Relaxed structures: Pa-3 PdAs2(100) on Pnma NiSi(111)

3 cells of PdAs2(100) on 3 of NiSi(111), with [010] along [1-10]; the film is strained by +4.6% and +0.4% in the plane and −1.3% along its normal. The learned potential PET-MAD placed the film on the substrate, for up to three pairs of terminations. DFT then relaxed up to 6 Å on each side of the interface, with the rest of the substrate held and the rest of the film rigid, and the same atoms of each slab alone.

The interface (48 As, 60 Ni, 24 Pd and 60 Si atoms), relaxed in r2SCAN+rVV10:
192
Lattice="6.0976 0 0 0.6468 18.679 0 0 0 35.84" pbc="T T F"
Si 3.081 2.707 6.625
Si 1.264 8.934 6.625
Si 5.545 15.16 6.625
Si 0.781 0.235 6.805
Ni 4.714 1.145 6.817
Si 1.303 5.717 6.794
Si 5.062 6.461 6.805
Ni 2.897 7.371 6.817
Si 5.584 11.943 6.794
Si 3.245 12.688 6.805
Ni 1.08 13.597 6.817
Si 3.767 18.17 6.794
Ni 3.524 4.868 7.066
Ni 1.707 11.094 7.066
Ni 5.988 17.32 7.066
Si 5.37 3.432 7.196
Si 3.553 9.659 7.196
Si 1.736 15.885 7.196
Ni 1.428 3.71 7.933
Ni 5.708 9.936 7.933
Ni 3.891 16.163 7.933
Ni 2.388 1.226 8.254
Ni 0.571 7.452 8.254
Ni 4.851 13.678 8.254
Si 4.646 1.576 8.998
Si 2.829 7.802 8.998
Si 1.012 14.028 8.998
Ni 0.241 0.023 9.166
Ni 4.521 6.249 9.166
Ni 2.704 12.476 9.166
Si 3.125 4.47 9.313
Si 0.68 5.456 9.348
Si 1.308 10.696 9.313
Si 4.961 11.682 9.348
Si 5.589 16.923 9.313
Si 3.144 17.908 9.348
Ni 5.377 3.718 9.564
Ni 3.56 9.944 9.564
Ni 1.743 16.171 9.564
Si 0.983 2.192 9.71
Si 5.264 8.418 9.71
Si 3.447 14.644 9.71
Ni 3.217 2.489 10.484
Ni 1.4 8.715 10.484
Ni 5.681 14.942 10.484
Ni 4.185 0.007 10.718
Ni 2.368 6.234 10.718
Ni 0.551 12.46 10.718
Si 0.335 0.31 11.445
Si 4.616 6.536 11.445
Si 2.799 12.763 11.445
Ni 0.227 5.009 11.657
Ni 4.508 11.235 11.657
Ni 2.691 17.462 11.657
Si 4.916 3.246 11.8
Si 3.099 9.472 11.8
Si 1.282 15.698 11.8
Si 2.475 4.249 11.859
Si 0.658 10.475 11.859
Si 4.939 16.702 11.859
Ni 1.067 2.486 12.002
Ni 5.347 8.712 12.002
Ni 3.53 14.939 12.002
Si 2.776 0.959 12.214
Si 0.959 7.185 12.214
Si 5.239 13.411 12.214
Ni 5.022 1.256 12.924
Ni 3.206 7.499 12.931
Ni 1.406 13.713 12.94
Ni 4.183 5.016 13.198
Ni 2.374 11.233 13.209
Ni 6.64 17.464 13.204
Si 2.82 17.765 13.938
Si 0.299 5.305 13.969
Si 4.599 11.545 13.958
Ni 2.029 3.782 14.117
Ni 6.286 9.997 14.12
Ni 4.532 16.231 14.197
Si 0.633 1.997 14.28
Si 4.285 3.008 14.31
Si 4.885 8.225 14.337
Si 3.122 14.441 14.322
Si 0.683 15.47 14.302
Si 2.427 9.246 14.37
Ni 2.876 1.237 14.471
Ni 1.036 7.478 14.491
Ni 5.354 13.698 14.497
Si 2.785 5.993 14.665
Si 0.981 12.188 14.676
Si 5.257 18.429 14.74
Ni 0.766 0.012 15.454
Ni 5.013 6.232 15.541
Ni 3.245 12.486 15.548
Ni 5.962 3.752 15.684
Ni 4.111 9.999 15.694
Ni 2.397 16.231 15.652
Si 2.151 4.252 16.338
Si 6.374 10.344 16.39
Ni 3.853 2.583 16.487
Ni 6.344 15.073 16.474
Si 4.61 16.575 16.516
Ni 2.017 8.821 16.636
Si 6.023 1.77 16.777
Si 0.568 7.127 16.825
Si 2.47 0.834 16.868
Ni 2.765 6.345 16.906
Si 4.187 8.037 16.885
Ni 0.96 12.586 16.897
Si 4.84 13.492 16.867
Si 2.42 14.27 16.916
Ni 4.703 0.025 17.043
Si 0.962 17.135 17.157
Si 2.637 10.97 17.262
Si 4.399 4.622 17.375
Ni 4.838 11.421 17.617
Ni 1.657 2.698 17.718
Ni 0.519 5.08 17.717
Ni 3.142 17.564 17.942
Ni 5.844 8.856 18.109
Ni 4.015 15.177 18.183
As 5.571 0.581 19.232
As 6.192 12.783 19.183
As 1.685 9.897 19.254
As 1.66 16.141 19.282
As 6.194 6.772 19.354
As 1.176 3.725 19.614
Pd 2.361 13.764 19.799
Pd 1.831 1.29 19.872
Pd 4.999 4.517 19.855
Pd 2.325 7.587 19.891
Pd 5.399 16.938 19.857
Pd 5.433 10.641 20.032
As 4.747 14.476 20.331
As 4.601 8.346 20.403
As 4.156 2.136 20.473
As 3.137 17.686 20.479
As 2.799 5.245 20.592
As 3.115 11.444 20.572
As 6.212 17.674 22.149
As 1.195 2.123 22.212
As 5.827 5.236 22.212
As 1.515 8.387 22.203
As 1.682 14.543 22.154
As 6.13 11.464 22.266
Pd 4.95 1.371 22.807
Pd 5.25 7.612 22.83
Pd 5.435 13.822 22.812
Pd 2.464 16.922 22.824
Pd 2.07 4.501 22.878
Pd 2.345 10.734 22.88
As 2.619 0.605 23.468
As 4.38 3.747 23.489
As 2.896 6.858 23.475
As 4.653 9.979 23.492
As 3.094 13.089 23.464
As 4.804 16.198 23.47
As 5.698 0.58 25.141
As 1.318 3.718 25.134
As 5.914 6.807 25.141
As 1.534 9.944 25.134
As 6.129 13.033 25.141
As 1.75 16.171 25.134
Pd 1.919 1.346 25.778
Pd 5.119 4.455 25.776
Pd 2.134 7.572 25.778
Pd 5.334 10.681 25.776
Pd 2.35 13.799 25.778
Pd 5.55 16.908 25.776
As 4.266 2.098 26.398
As 2.801 5.198 26.405
As 4.481 8.324 26.398
As 3.017 11.425 26.405
As 4.697 14.55 26.398
As 3.233 17.651 26.405
As 1.235 1.916 28.216
As 5.829 4.999 28.2
As 1.451 8.143 28.216
As 6.044 11.226 28.2
As 1.666 14.369 28.216
As 6.26 17.452 28.2
Pd 4.944 1.159 28.597
Pd 2.096 4.273 28.602
Pd 5.16 7.386 28.597
Pd 2.312 10.499 28.602
Pd 5.376 13.612 28.597
Pd 2.527 16.726 28.602
As 2.724 0.283 29.233
As 2.94 6.509 29.233
As 3.155 12.735 29.233
As 4.292 3.42 29.254
As 4.508 9.647 29.254
As 4.723 15.873 29.254

The strained slab of Pa-3 PdAs2(100) alone (48 As and 24 Pd atoms), relaxed in r2SCAN+rVV10:
72
Lattice="6.0976 0 0 0.6468 18.679 0 0 0 23.04" pbc="T T F"
As 5.993 5.708 6.736
As 6.208 11.935 6.736
As 6.424 18.161 6.736
As 1.199 2.615 6.775
As 1.414 8.841 6.775
As 1.63 15.068 6.775
Pd 1.962 0.35 6.888
Pd 5.045 3.474 6.889
Pd 2.177 6.577 6.888
Pd 5.261 9.701 6.889
Pd 2.393 12.803 6.888
Pd 5.476 15.927 6.889
As 4.187 1.266 7.34
As 4.403 7.492 7.34
As 4.619 13.719 7.34
As 2.851 4.341 7.374
As 3.066 10.568 7.374
As 3.282 16.794 7.374
As 5.968 5.357 9.221
As 6.183 11.583 9.221
As 6.399 17.81 9.221
As 1.125 2.258 9.251
As 1.341 8.484 9.251
As 1.556 14.71 9.251
Pd 4.935 1.396 9.829
Pd 2.122 4.502 9.835
Pd 5.151 7.622 9.829
Pd 2.338 10.728 9.835
Pd 5.366 13.849 9.829
Pd 2.553 16.955 9.835
As 2.633 0.662 10.405
As 4.413 3.797 10.409
As 2.849 6.888 10.405
As 4.629 10.024 10.409
As 3.064 13.114 10.405
As 4.845 16.25 10.409
As 5.71 0.64 12.119
As 1.331 3.778 12.113
As 5.926 6.867 12.119
As 1.546 10.005 12.113
As 6.141 13.093 12.119
As 1.762 16.231 12.113
Pd 1.931 1.406 12.756
Pd 5.131 4.515 12.754
Pd 2.147 7.633 12.756
Pd 5.346 10.742 12.754
Pd 2.362 13.859 12.756
Pd 5.562 16.968 12.754
As 4.278 2.158 13.376
As 2.814 5.259 13.383
As 4.494 8.384 13.376
As 3.029 11.485 13.383
As 4.709 14.611 13.376
As 3.245 17.711 13.383
As 1.248 1.976 15.194
As 5.841 5.059 15.179
As 1.463 8.203 15.194
As 6.057 11.286 15.179
As 1.679 14.429 15.194
As 6.272 17.512 15.179
Pd 4.957 1.22 15.575
Pd 2.108 4.333 15.581
Pd 5.172 7.446 15.575
Pd 2.324 10.559 15.581
Pd 5.388 13.672 15.575
Pd 2.539 16.786 15.581
As 2.736 0.343 16.211
As 4.304 3.481 16.232
As 2.952 6.569 16.211
As 4.52 9.707 16.232
As 3.168 12.796 16.211
As 4.735 15.933 16.232

The interface (48 As, 60 Ni, 24 Pd and 60 Si atoms), relaxed in r2SCAN+rVV10:
192
Lattice="6.0976 0 0 0.6468 18.679 0 0 0 35.84" pbc="T T F"
Ni 2.74 0.942 6.548
Ni 0.923 7.168 6.548
Ni 5.203 13.395 6.548
Si 4.907 1.406 6.837
Si 3.09 7.633 6.837
Si 1.273 13.859 6.837
Si 0.888 5.046 7.023
Si 5.169 11.272 7.023
Si 3.352 17.498 7.023
Si 3.219 4.424 7.166
Ni 4.796 6.068 7.156
Si 1.402 10.65 7.166
Ni 2.979 12.294 7.156
Si 5.683 16.877 7.166
Ni 1.162 18.521 7.156
Ni 5.401 3.553 7.419
Ni 3.584 9.779 7.419
Ni 1.767 16.006 7.419
Si 1.106 2.139 7.493
Si 5.387 8.365 7.493
Si 3.57 14.591 7.493
Ni 3.313 2.45 8.355
Ni 1.496 8.677 8.355
Ni 5.777 14.903 8.355
Ni 2.422 6.186 8.565
Ni 0.605 12.412 8.565
Ni 4.886 18.639 8.565
Si 0.356 0.308 9.316
Si 4.637 6.534 9.316
Si 2.82 12.761 9.316
Ni 0.259 5 9.462
Ni 4.54 11.226 9.462
Ni 2.723 17.453 9.462
Si 4.959 3.247 9.674
Si 2.502 4.207 9.678
Si 3.142 9.473 9.674
Si 0.685 10.433 9.678
Si 1.325 15.7 9.674
Si 4.966 16.66 9.678
Ni 1.093 2.459 9.846
Ni 5.373 8.685 9.846
Ni 3.556 14.911 9.846
Si 2.802 0.918 10.036
Si 0.985 7.145 10.036
Si 5.266 13.371 10.036
Ni 5.034 1.245 10.79
Ni 3.217 7.471 10.79
Ni 1.4 13.697 10.79
Ni 4.192 4.991 11.053
Ni 2.376 11.217 11.053
Ni 6.656 17.443 11.053
Si 0.335 5.287 11.76
Si 4.616 11.514 11.76
Si 2.799 17.74 11.76
Ni 2.044 3.76 11.972
Ni 6.324 9.986 11.972
Ni 4.508 16.212 11.972
Si 0.635 1.997 12.115
Si 4.916 8.223 12.115
Si 3.099 14.449 12.115
Si 4.292 3 12.174
Si 2.475 9.226 12.174
Si 0.658 15.453 12.174
Ni 2.884 1.237 12.317
Ni 1.067 7.463 12.317
Ni 5.347 13.69 12.317
Si 2.776 5.936 12.528
Si 0.959 12.162 12.528
Si 5.239 18.388 12.528
Ni 5.016 6.235 13.25
Ni 3.216 12.454 13.239
Ni 0.749 0.011 13.259
Ni 5.992 3.755 13.521
Ni 4.188 9.982 13.522
Ni 2.369 16.222 13.514
Si 2.138 4.039 14.282
Si 6.41 10.302 14.284
Si 4.609 16.537 14.281
Ni 2.022 8.76 14.446
Ni 6.315 14.99 14.389
Ni 3.843 2.509 14.504
Si 6.127 1.755 14.639
Si 0.621 7.016 14.569
Si 4.931 13.186 14.601
Si 2.478 14.221 14.613
Si 2.44 0.706 14.668
Si 4.251 7.984 14.678
Ni 4.691 0.013 14.806
Ni 2.864 6.218 14.822
Ni 1.087 12.456 14.792
Si 4.558 4.691 14.986
Si 2.776 10.912 14.989
Si 0.999 17.181 15.054
Ni 0.732 5.051 15.754
Ni 5.035 11.25 15.876
Ni 4.184 14.931 15.927
Ni 3.239 17.407 15.894
Ni 5.93 8.757 15.999
Ni 1.721 2.483 16.054
Si 6.45 15.204 16.645
Ni 5.668 1.366 16.848
Si 2.035 9.011 16.807
Ni 2.09 13.805 16.849
Si 3.853 2.88 16.896
Ni 3.867 7.572 16.967
Si 6.117 6.803 17.075
Si 0.564 12.277 17.134
Si 4.832 18.447 17.149
Ni 4.506 5.14 17.153
Ni 2.688 11.309 17.152
Si 4.205 13.014 17.187
Si 0.122 3.518 17.307
Si 2.298 6.036 17.326
Ni 1.086 17.414 17.321
Si 1.8 0.533 17.358
Si 4.306 9.728 17.544
Si 2.791 15.794 17.672
Ni 4.952 16.34 17.78
Ni 0.414 10.212 17.887
Ni 2.338 3.978 18.175
As 4.976 6.924 19.247
As 4.752 0.815 19.32
Pd 1.41 12.509 19.439
As 5.095 13.259 19.4
As 6.579 16.465 19.444
As 0.302 3.866 19.615
Pd 1.248 6.14 19.882
Pd 4.445 9.3 19.948
Pd 1.588 18.659 19.851
Pd 4.045 3.044 20.047
As 0.618 10.245 20.13
Pd 4.304 15.521 20.076
As 2.017 14.729 20.428
As 3.613 11.649 20.517
As 1.786 2.223 20.583
As 3.499 5.395 20.562
As 2.153 8.436 20.641
As 3.849 17.922 20.6
As 0.845 17.789 22.23
As 4.827 2.189 22.317
As 0.465 5.336 22.271
As 5.066 8.39 22.311
As 5.155 14.652 22.296
As 0.496 11.38 22.425
Pd 1.082 2.946 22.94
Pd 4.231 6.058 22.913
Pd 4.341 12.28 22.917
Pd 1.423 15.396 22.886
Pd 4.617 18.535 22.912
Pd 1.333 9.085 23.024
As 2.034 13.021 23.477
As 1.648 0.558 23.559
As 3.424 3.696 23.577
As 1.922 6.744 23.6
As 3.64 9.897 23.573
As 3.776 16.159 23.575
As 4.721 0.596 25.228
As 0.341 3.733 25.235
As 4.936 6.822 25.228
As 0.557 9.96 25.235
As 5.152 13.048 25.228
As 0.773 16.186 25.235
Pd 4.121 2.967 25.871
Pd 1.137 6.085 25.87
Pd 4.336 9.194 25.871
Pd 1.352 12.311 25.87
Pd 4.552 15.42 25.871
Pd 1.568 18.538 25.87
As 1.774 2.216 26.492
As 3.454 5.341 26.499
As 1.989 8.442 26.492
As 3.669 11.568 26.499
As 2.205 14.669 26.492
As 3.885 17.794 26.499
As 4.804 2.397 28.31
As 0.426 5.541 28.294
As 5.02 8.624 28.31
As 0.642 11.767 28.294
As 5.235 14.85 28.31
As 0.858 17.993 28.294
Pd 3.944 0.041 28.696
Pd 1.095 3.154 28.691
Pd 4.159 6.267 28.696
Pd 1.31 9.38 28.691
Pd 4.375 12.493 28.696
Pd 1.526 15.607 28.691
As 1.748 0.893 29.347
As 3.315 4.031 29.326
As 1.963 7.12 29.347
As 3.531 10.257 29.326
As 2.179 13.346 29.347
As 3.746 16.484 29.326

The interface (48 As, 60 Ni, 24 Pd and 60 Si atoms), relaxed in r2SCAN+rVV10:
192
Lattice="6.0976 0 0 0.6468 18.679 0 0 0 38.4" pbc="T T F"
Ni 1.601 3.507 7.649
Ni 5.882 9.733 7.649
Ni 4.065 15.959 7.649
Ni 2.669 1.095 8.046
Ni 0.852 7.321 8.046
Ni 5.133 13.548 8.046
Si 4.823 1.474 8.409
Si 3.006 7.7 8.409
Si 1.189 13.927 8.409
Si 0.762 5.252 8.709
Si 5.043 11.479 8.709
Si 3.226 17.705 8.709
Si 3.239 4.412 8.763
Ni 4.702 6.112 8.777
Si 1.422 10.638 8.763
Ni 2.885 12.338 8.777
Si 5.703 16.864 8.763
Ni 1.069 18.565 8.777
Ni 5.396 3.598 9.065
Ni 3.579 9.825 9.065
Ni 1.762 16.051 9.065
Si 1.026 2.068 9.201
Si 5.306 8.295 9.201
Si 3.49 14.521 9.201
Ni 3.312 2.448 10.002
Ni 1.495 8.675 10.002
Ni 5.776 14.901 10.002
Ni 2.393 6.184 10.13
Ni 0.576 12.41 10.13
Ni 4.857 18.637 10.13
Si 0.337 0.284 10.967
Si 4.617 6.51 10.967
Si 2.801 12.736 10.967
Ni 0.26 5.004 11.105
Ni 4.541 11.231 11.105
Ni 2.724 17.457 11.105
Si 4.96 3.248 11.302
Si 2.504 4.221 11.295
Si 3.143 9.474 11.302
Si 0.687 10.447 11.295
Si 1.326 15.7 11.302
Si 4.968 16.673 11.295
Ni 1.095 2.46 11.475
Ni 5.375 8.686 11.475
Ni 3.558 14.913 11.475
Si 2.808 0.916 11.665
Si 0.991 7.143 11.665
Si 5.272 13.369 11.665
Ni 5.029 1.246 12.421
Ni 3.212 7.473 12.421
Ni 1.395 13.699 12.421
Ni 4.19 4.987 12.689
Ni 2.373 11.213 12.689
Ni 6.654 17.44 12.689
Si 0.335 5.287 13.394
Si 4.616 11.514 13.394
Si 2.799 17.74 13.394
Ni 2.044 3.76 13.605
Ni 6.324 9.986 13.605
Ni 4.508 16.212 13.605
Si 0.635 1.997 13.748
Si 4.916 8.223 13.748
Si 3.099 14.449 13.748
Si 4.292 3 13.808
Si 2.475 9.226 13.808
Si 0.658 15.453 13.808
Ni 2.884 1.237 13.951
Ni 1.067 7.463 13.951
Ni 5.347 13.69 13.951
Si 5.221 18.378 14.142
Si 2.766 5.924 14.184
Si 0.949 12.158 14.174
Ni 0.73 0.001 14.876
Ni 5.018 6.23 14.888
Ni 3.199 12.462 14.885
Ni 4.186 9.994 15.139
Ni 5.984 3.759 15.151
Ni 2.358 16.21 15.162
Si 2.14 4.035 15.918
Si 6.401 10.297 15.918
Si 4.59 16.536 15.909
Ni 2.018 8.773 16.04
Ni 6.323 15 16.064
Ni 3.852 2.505 16.164
Si 0.618 7.023 16.218
Si 4.908 13.231 16.231
Si 2.412 0.735 16.271
Si 6.103 1.75 16.264
Si 4.275 7.997 16.292
Si 2.444 14.21 16.313
Ni 4.648 0.03 16.396
Ni 1.04 12.453 16.442
Ni 2.863 6.243 16.453
Si 4.549 4.689 16.621
Si 2.77 10.914 16.616
Si 0.935 17.163 16.663
Ni 0.727 5.068 17.379
Ni 5.068 11.294 17.479
Ni 3.179 17.453 17.515
Ni 4.175 14.992 17.587
Ni 1.707 2.468 17.658
Ni 5.984 8.745 17.651
Si 2.058 9.044 18.374
Si 6.377 15.247 18.398
Ni 5.606 1.339 18.496
Ni 3.868 7.542 18.57
Ni 1.989 13.737 18.581
Si 4.964 18.132 18.625
Si 3.703 2.915 18.688
Si 6.185 3.509 18.843
Ni 4.445 5.106 18.788
Si 6.112 6.807 18.83
Ni 2.844 11.25 18.787
Si 4.202 13.066 18.758
Si 1.761 0.577 18.937
Si 2.317 5.949 18.886
Si 0.713 11.852 18.852
Ni 1.023 17.435 18.923
Si 4.439 9.704 19.051
Si 2.85 15.857 19.246
As 4.394 1.19 20.611
As 4.552 7.381 20.852
As 6.289 10.576 20.925
As 6.318 16.721 20.942
As 6.083 4.231 21.047
As 4.823 13.603 20.966
Pd 0.633 0.344 21.259
Pd 0.839 6.565 21.291
Pd 3.745 3.479 21.422
Pd 4.015 15.907 21.437
Pd 4.016 9.775 21.458
Pd 1.007 12.852 21.512
As 1.668 8.932 21.985
As 3.536 18.315 22.015
As 1.472 2.643 22.1
As 3.098 5.811 22.085
As 3.304 12.104 22.13
As 1.759 15.169 22.077
As 4.46 2.705 23.75
As 6.196 5.854 23.735
As 6.604 18.296 23.661
As 4.69 8.944 23.78
As 6.378 12.063 23.799
As 4.849 15.177 23.774
Pd 3.625 0.361 24.341
Pd 0.726 3.448 24.401
Pd 3.854 6.584 24.384
Pd 0.945 9.678 24.378
Pd 4.054 12.808 24.423
Pd 1.116 15.93 24.396
As 1.305 1.071 25.008
As 3.062 4.208 25.032
As 1.536 7.315 25.03
As 3.272 10.441 25.039
As 1.74 13.558 25.042
As 3.46 16.689 25.033
As 4.378 1.126 26.69
As 6.096 4.264 26.697
As 4.594 7.352 26.69
As 6.312 10.49 26.697
As 4.809 13.579 26.69
As 6.527 16.716 26.697
Pd 0.578 0.389 27.331
Pd 3.778 3.498 27.333
Pd 0.794 6.615 27.331
Pd 3.994 9.724 27.333
Pd 1.009 12.842 27.331
Pd 4.209 15.95 27.333
As 1.431 2.746 27.953
As 3.111 5.872 27.96
As 1.647 8.973 27.953
As 3.327 12.098 27.96
As 1.862 15.199 27.953
As 3.542 18.325 27.96
As 4.462 2.928 29.771
As 6.181 6.071 29.756
As 4.677 9.154 29.771
As 6.397 12.297 29.756
As 4.893 15.38 29.771
As 6.612 18.524 29.756
Pd 3.601 0.571 30.157
Pd 0.752 3.684 30.152
Pd 3.816 6.798 30.157
Pd 0.968 9.911 30.152
Pd 4.032 13.024 30.157
Pd 1.183 16.137 30.152
As 1.405 1.424 30.809
As 2.973 4.561 30.788
As 1.62 7.65 30.809
As 3.188 10.788 30.788
As 1.836 13.876 30.809
As 3.404 17.014 30.788
